Relaxed structures: Pbcn Mo2C(010) on Pm-3n Nb3Au(110)

3 cells of Mo2C(010) on 2 of Nb3Au(110), with [001] along [001]; the film is strained by +3.9% and −0.1% in the plane and −2.1% along its normal. The learned potential PET-MAD placed the film on the substrate, for up to three pairs of terminations. DFT then relaxed up to 6 Å on each side of the interface, with the rest of the substrate held and the rest of the film rigid, and the same atoms of each slab alone.

The strained slab of Pbcn Mo2C(010) alone (24 C and 48 Mo atoms), relaxed in r2SCAN+rVV10:
72
Lattice="5.2034 0 0 0 14.7173 0 0 0 24" pbc="T T F"
C 1.3 4.296 6.762
C 1.301 9.201 6.762
C 1.301 14.107 6.761
Mo 3.035 0.317 6.944
Mo 4.771 3.366 6.944
Mo 3.035 5.222 6.945
Mo 4.771 8.273 6.944
Mo 3.035 10.129 6.944
Mo 4.771 13.178 6.944
C 3.903 1.842 8.16
C 3.903 6.748 8.159
C 3.903 11.654 8.16
Mo 0.402 0.602 8.335
Mo 2.201 3.083 8.336
Mo 0.402 5.507 8.336
Mo 2.201 7.989 8.336
Mo 0.402 10.413 8.336
Mo 2.201 12.895 8.336
Mo 3.009 0.605 9.729
Mo 4.797 3.08 9.73
Mo 3.009 5.511 9.729
Mo 4.797 7.986 9.729
Mo 3.009 10.416 9.729
Mo 4.797 12.891 9.73
C 1.301 1.842 9.793
C 1.301 6.748 9.792
C 1.301 11.654 9.793
Mo 0.408 0.611 11.245
Mo 2.193 3.075 11.244
Mo 0.408 5.516 11.245
Mo 2.193 7.98 11.244
Mo 0.408 10.422 11.245
Mo 2.193 12.886 11.244
C 3.903 4.295 11.252
C 3.903 9.2 11.252
C 3.903 14.106 11.252
Mo 3.009 0.627 12.73
Mo 4.799 3.056 12.731
C 1.3 4.297 12.729
Mo 3.009 5.533 12.73
Mo 4.799 7.962 12.731
C 1.3 9.203 12.729
Mo 3.009 10.439 12.73
Mo 4.799 12.868 12.731
C 1.3 14.108 12.729
Mo 0.406 0.607 14.235
C 3.9 1.845 14.197
Mo 2.189 3.079 14.236
Mo 0.406 5.513 14.235
C 3.9 6.75 14.197
Mo 2.189 7.985 14.236
Mo 0.406 10.419 14.235
C 3.9 11.656 14.197
Mo 2.189 12.891 14.236
Mo 2.999 0.596 15.634
Mo 4.804 3.091 15.636
Mo 2.999 5.501 15.634
Mo 4.804 7.996 15.636
Mo 2.999 10.407 15.634
Mo 4.804 12.902 15.636
C 1.298 1.841 15.754
C 1.298 6.746 15.754
C 1.298 11.652 15.754
Mo 0.426 0.36 16.988
Mo 2.175 3.319 16.988
Mo 0.426 5.266 16.988
Mo 2.175 8.224 16.988
Mo 0.426 10.172 16.988
Mo 2.175 13.13 16.988
C 3.9 4.296 17.168
C 3.9 9.202 17.168
C 3.9 14.108 17.168

The interface (16 Au, 24 C, 48 Mo and 48 Nb atoms), relaxed in r2SCAN+rVV10:
136
Lattice="5.2034 0 0 0 14.7173 0 0 0 38.4" pbc="T T F"
Nb 2.609 1.033 6.567
Nb 0.011 2.635 6.566
Nb 2.609 8.391 6.567
Nb 0.011 9.994 6.566
Au 2.607 3.74 7.23
Au 0.004 7.292 7.232
Au 2.607 11.098 7.23
Au 0.004 14.651 7.232
Nb 0.004 4.543 8.142
Nb 2.604 6.494 8.14
Nb 0.004 11.902 8.142
Nb 2.604 13.853 8.14
Nb 1.306 1.84 9.082
Nb 3.909 1.84 9.08
Nb 1.306 9.198 9.082
Nb 3.909 9.198 9.08
Nb 2.606 4.645 9.93
Nb 0.001 6.391 9.935
Nb 2.606 12.004 9.93
Nb 0.001 13.75 9.935
Au 2.602 0 10.893
Au 0.004 3.677 10.894
Au 2.602 7.359 10.893
Au 0.004 11.035 10.894
Nb 0 0.92 11.802
Nb 2.602 2.76 11.802
Nb 0 8.278 11.802
Nb 2.602 10.118 11.802
Nb 1.301 5.519 12.722
Nb 3.902 5.519 12.722
Nb 1.301 12.878 12.722
Nb 3.902 12.878 12.722
Nb 2.602 0.92 13.641
Nb 0 2.76 13.641
Nb 2.602 8.278 13.641
Nb 0 10.118 13.641
Au 0 0 14.561
Au 2.602 3.679 14.561
Au 0 7.359 14.561
Au 2.602 11.038 14.561
Nb 2.611 6.377 15.417
Nb 5.192 12.02 15.417
Nb 0.011 4.531 15.549
Nb 2.59 13.866 15.549
Nb 3.9 9.196 16.288
Nb 1.298 9.201 16.362
Nb 3.9 1.84 16.548
Nb 1.299 1.84 16.603
Nb 0.024 6.407 17.247
Nb 2.57 11.987 17.246
Nb 2.707 4.436 17.354
Nb 5.092 13.962 17.353
Au 2.709 7.376 18.022
Au 5.085 11.021 18.023
Au 2.554 0.153 18.481
Au 0.043 3.526 18.481
Nb 5.154 8.521 19.217
Nb 2.642 9.875 19.219
Nb 1.279 5.777 19.54
Nb 1.313 12.622 19.536
Nb 5.1 0.793 19.847
Nb 2.699 2.885 19.846
Nb 4.012 5.789 20.002
Nb 3.781 12.608 20.006
C 3.897 9.195 21.091
Mo 2.329 0.626 21.398
Mo 0.266 3.054 21.398
C 3.698 4.172 21.425
C 4.101 14.225 21.427
Mo 0.334 7.853 21.636
Mo 2.261 10.545 21.637
Mo 2.083 5.51 21.849
Mo 0.514 12.887 21.848
Mo 3.045 7.97 22.833
Mo 4.752 10.43 22.832
Mo 4.902 0.723 22.906
Mo 2.897 2.958 22.906
C 1.297 9.199 22.899
C 1.155 4.152 23.006
Mo 4.646 5.447 22.974
Mo 3.152 12.953 22.976
C 1.44 14.246 23.007
C 3.899 1.84 24.44
C 3.848 6.777 24.405
C 3.95 11.62 24.405
Mo 2.23 0.607 24.527
Mo 0.364 3.074 24.527
Mo 0.374 8.037 24.466
Mo 2.221 10.361 24.466
Mo 2.176 5.439 24.557
Mo 0.419 12.958 24.556
Mo 4.79 0.579 25.918
Mo 3.008 3.102 25.917
Mo 4.766 5.513 25.902
C 1.279 6.77 25.91
Mo 2.993 8.021 25.875
Mo 4.805 10.377 25.876
C 1.316 11.628 25.91
Mo 3.032 12.885 25.901
C 1.297 1.84 25.952
Mo 2.19 0.635 27.436
Mo 0.404 3.048 27.433
C 3.898 4.294 27.426
Mo 2.19 5.541 27.436
Mo 0.404 7.953 27.433
C 3.898 9.199 27.426
Mo 2.19 10.447 27.436
Mo 0.404 12.859 27.433
C 3.898 14.105 27.426
Mo 4.784 0.645 28.871
Mo 3.018 3.035 28.871
C 1.298 4.29 28.861
Mo 4.784 5.551 28.871
Mo 3.018 7.941 28.871
C 1.298 9.196 28.861
Mo 4.784 10.456 28.871
Mo 3.018 12.847 28.871
C 1.298 14.102 28.861
Mo 2.198 0.522 30.418
C 3.907 1.839 30.432
Mo 0.409 3.155 30.419
Mo 2.198 5.427 30.418
C 3.907 6.745 30.432
Mo 0.409 8.061 30.419
Mo 2.198 10.333 30.418
C 3.907 11.65 30.432
Mo 0.409 12.967 30.419
Mo 4.973 0.551 31.588
Mo 2.845 3.13 31.587
Mo 4.973 5.457 31.588
Mo 2.845 8.035 31.587
Mo 4.973 10.362 31.588
Mo 2.845 12.941 31.587
C 1.304 1.842 31.904
C 1.304 6.747 31.904
C 1.304 11.653 31.904

The strained slab of Pbcn Mo2C(010) alone (24 C and 48 Mo atoms), relaxed in r2SCAN+rVV10:
72
Lattice="5.2034 0 0 0 14.7173 0 0 0 24" pbc="T T F"
C 3.898 4.295 6.795
C 3.898 9.2 6.795
C 3.898 14.106 6.794
Mo 2.361 0.692 7.079
Mo 0.232 2.992 7.079
Mo 2.361 5.598 7.079
Mo 0.232 7.897 7.079
Mo 2.361 10.504 7.079
Mo 0.232 12.803 7.079
Mo 4.804 0.717 8.22
Mo 2.992 2.967 8.22
C 1.297 4.295 8.228
Mo 4.804 5.623 8.22
Mo 2.992 7.873 8.22
C 1.297 9.201 8.228
Mo 4.804 10.528 8.22
Mo 2.992 12.779 8.22
C 1.297 14.106 8.228
Mo 2.164 0.545 9.817
C 3.898 1.842 9.768
Mo 0.429 3.139 9.816
Mo 2.164 5.451 9.817
C 3.898 6.748 9.768
Mo 0.429 8.045 9.817
Mo 2.164 10.357 9.817
C 3.898 11.653 9.768
Mo 0.429 12.95 9.816
Mo 4.777 0.603 11.245
C 1.297 1.842 11.238
Mo 3.019 3.081 11.245
Mo 4.777 5.509 11.245
C 1.297 6.748 11.238
Mo 3.019 7.987 11.245
Mo 4.777 10.415 11.245
C 1.297 11.654 11.238
Mo 3.019 12.893 11.245
Mo 2.189 0.637 12.762
Mo 0.403 3.049 12.758
C 3.898 4.295 12.752
Mo 2.189 5.543 12.762
Mo 0.403 7.955 12.758
C 3.898 9.201 12.752
Mo 2.189 10.448 12.762
Mo 0.403 12.861 12.758
C 3.898 14.107 12.752
Mo 4.783 0.646 14.196
Mo 3.017 3.037 14.196
C 1.297 4.292 14.186
Mo 4.783 5.552 14.196
Mo 3.017 7.943 14.196
C 1.297 9.198 14.186
Mo 4.783 10.458 14.196
Mo 3.017 12.848 14.196
C 1.297 14.104 14.186
Mo 2.198 0.523 15.743
Mo 0.408 3.157 15.745
Mo 2.198 5.429 15.743
Mo 0.408 8.062 15.745
Mo 2.198 10.335 15.743
Mo 0.408 12.968 15.745
C 3.906 1.841 15.757
C 3.906 6.746 15.757
C 3.906 11.652 15.757
Mo 4.972 0.552 16.913
Mo 2.844 3.131 16.913
Mo 4.972 5.458 16.913
Mo 2.844 8.037 16.913
Mo 4.972 10.364 16.913
Mo 2.844 12.943 16.913
C 1.304 1.843 17.23
C 1.304 6.749 17.23
C 1.304 11.655 17.23

The interface (16 Au, 24 C, 48 Mo and 48 Nb atoms), relaxed in r2SCAN+rVV10:
136
Lattice="5.2034 0 0 0 14.7173 0 0 0 40.32" pbc="T T F"
Au 5.2 7.283 7.268
Au 5.2 14.642 7.268
Nb 0.008 4.441 8.109
Nb 2.602 6.588 8.068
Nb 0.008 11.8 8.109
Nb 2.602 13.947 8.068
Nb 1.298 1.841 9.037
Nb 3.903 1.847 9.035
Nb 1.298 9.199 9.037
Nb 3.903 9.205 9.035
Nb 2.602 4.619 9.652
Nb 2.602 11.978 9.652
Nb 5.202 6.332 9.83
Nb 5.202 13.69 9.83
Au 0 3.682 10.827
Au 2.601 7.32 10.816
Au 0 11.04 10.827
Au 2.601 14.678 10.816
Nb 2.599 2.794 11.635
Nb 2.599 10.152 11.635
Nb 5.202 0.894 11.667
Nb 5.202 8.252 11.667
Nb 1.301 5.519 12.611
Nb 3.902 5.519 12.611
Nb 1.301 12.878 12.611
Nb 3.902 12.878 12.611
Nb 2.602 0.92 13.531
Nb 0 2.76 13.531
Nb 2.602 8.278 13.531
Nb 0 10.118 13.531
Au 0 0 14.451
Au 2.602 3.679 14.451
Au 0 7.359 14.451
Au 2.602 11.038 14.451
Nb 0 4.599 15.371
Nb 2.602 6.439 15.371
Nb 0 11.958 15.371
Nb 2.602 13.797 15.371
Nb 1.323 9.249 16.223
Nb 3.898 9.3 16.206
Nb 3.887 1.732 16.347
Nb 1.298 1.818 16.362
Nb 5.177 6.334 17.11
Nb 2.657 4.472 17.23
Nb 2.602 12.056 17.246
Nb 0.027 13.924 17.308
Au 2.65 7.339 18.014
Au 5.151 3.514 18.159
Au 0.062 11.23 18.159
Au 2.577 0.031 18.301
Nb 0.071 8.428 18.567
Nb 2.629 10.03 18.85
Nb 2.703 2.807 19.299
Nb 0.065 0.898 19.417
Nb 1.198 5.48 19.44
Nb 3.896 12.848 20.099
Nb 4.241 6.582 20.244
Nb 5.059 9.785 20.622
Nb 1.272 12.865 20.607
Nb 1.788 7.833 20.902
Nb 2.745 0.808 21.107
Nb 0.377 3.052 21.114
Au 2.701 4.849 21.53
Au 2.574 10.458 21.535
Mo 0.08 0.734 22.588
C 1.749 2.022 22.612
Mo 0.197 5.829 22.699
C 1.671 12.073 22.712
Mo 3.78 8.096 22.828
Mo 3.452 13.039 22.762
C 1.913 7.021 22.857
Mo 5.17 10.94 22.895
Mo 3.633 2.962 22.992
Mo 2.628 0.769 24.167
Mo 0.953 3.252 24.198
C 4.485 4.562 24.188
Mo 0.977 8.278 24.204
C 4.38 9.503 24.246
C 4.374 14.344 24.181
Mo 2.775 5.802 24.253
Mo 2.626 10.745 24.321
Mo 0.86 13.154 24.325
Mo 0.058 0.903 25.623
Mo 3.537 3.323 25.704
C 1.817 4.527 25.686
Mo 0.138 5.773 25.678
Mo 3.52 8.23 25.704
Mo 3.484 13.106 25.702
C 1.8 9.455 25.75
Mo 0.074 10.694 25.752
C 1.768 14.383 25.752
Mo 2.684 0.879 27.183
C 4.414 2.083 27.198
Mo 0.92 3.318 27.181
Mo 2.694 5.771 27.178
C 4.41 6.985 27.198
Mo 0.916 8.219 27.188
Mo 2.676 10.677 27.225
C 4.39 11.916 27.22
Mo 0.899 13.158 27.221
Mo 0.097 0.857 28.677
C 1.801 2.098 28.676
Mo 3.51 3.334 28.676
Mo 0.097 5.763 28.677
C 1.801 7.003 28.676
Mo 3.51 8.24 28.676
Mo 0.097 10.669 28.677
C 1.801 11.909 28.676
Mo 3.51 13.146 28.676
C 4.401 4.551 30.143
C 4.401 9.457 30.143
C 4.401 14.363 30.143
Mo 2.69 0.88 30.182
Mo 0.906 3.314 30.182
Mo 2.69 5.786 30.182
Mo 0.906 8.22 30.182
Mo 2.69 10.692 30.182
Mo 0.906 13.126 30.182
Mo 0.102 0.891 31.583
Mo 3.5 3.302 31.581
Mo 0.102 5.797 31.583
Mo 3.5 8.208 31.581
Mo 0.102 10.703 31.583
Mo 3.5 13.114 31.581
C 1.798 4.547 31.7
C 1.798 9.453 31.7
C 1.798 14.359 31.7
Mo 2.676 1.12 32.934
Mo 0.927 3.067 32.935
Mo 2.676 6.025 32.934
Mo 0.927 7.973 32.935
Mo 2.676 10.931 32.934
Mo 0.927 12.878 32.935
C 4.4 2.097 33.114
C 4.4 7.003 33.114
C 4.4 11.909 33.114
